Relaxed crystal structures

Lu(OH)2Cl (P21/m), relaxed in PBE:
{"group": "P2_1/m", "cell": {"a": 6.307, "b": 3.524, "c": 6.635, "beta": 103.58}, "sites": [["Lu", "2e", 0.2248, 0.25, 0.3981], ["O", "2e", 0.0375, 0.25, 0.6574], ["O", "2e", 0.6059, 0.25, 0.4068], ["H", "2e", 0.117, 0.25, 0.8027], ["H", "2e", 0.6262, 0.25, 0.2654], ["Cl", "2e", 0.7248, 0.25, 0.9163]]}

NH4Cl (P-43m), relaxed in PBE:
{"group": "P-43m", "cell": {"a": 3.884}, "sites": [["N", "1a", 0, 0, 0], ["Cl", "1b", 0.5, 0.5, 0.5], ["H", "4e", 0.1548, 0.1548, 0.1548]]}

NH4Cl (P4/nmm), relaxed in PBE:
{"group": "P4/nmm", "origin": 1, "cell": {"a": 5.615, "c": 4.226}, "sites": [["N", "2a", 0, 0, 0], ["Cl", "2c", 0, 0.5, 0.3852], ["H", "8i", 0, 0.1527, 0.141]]}

NH4Br (P4/nmm), relaxed in PBE:
{"group": "P4/nmm", "origin": 1, "cell": {"a": 5.872, "c": 4.43}, "sites": [["N", "2a", 0, 0, 0], ["Br", "2c", 0, 0.5, 0.3893], ["H", "8i", 0, 0.1459, 0.1347]]}

NH4Cl (R3m), relaxed in PBE:
{"group": "R3m", "cell": {"a": 4.839, "c": 11.387}, "sites": [["N", "3a", 0, 0, 0], ["Cl", "3a", 0, 0, 0.4657], ["H", "3a", 0, 0, -0.0899], ["H", "9b", 0.1171, -0.1171, 0.032]]}

NaAlH4 (P-43m), relaxed in PBE:
{"group": "P-43m", "cell": {"a": 4.425}, "sites": [["Al", "1a", 0, 0, 0], ["Na", "1b", 0.5, 0.5, 0.5], ["H", "4e", 0.2127, 0.2127, 0.2127]]}

NH4Cl (F-43m), relaxed in PBE:
{"group": "F-43m", "cell": {"a": 7.396}, "sites": [["N", "4a", 0, 0, 0], ["Cl", "4c", 0.25, 0.25, 0.25], ["H", "16e", 0.0816, 0.0816, 0.0816]]}
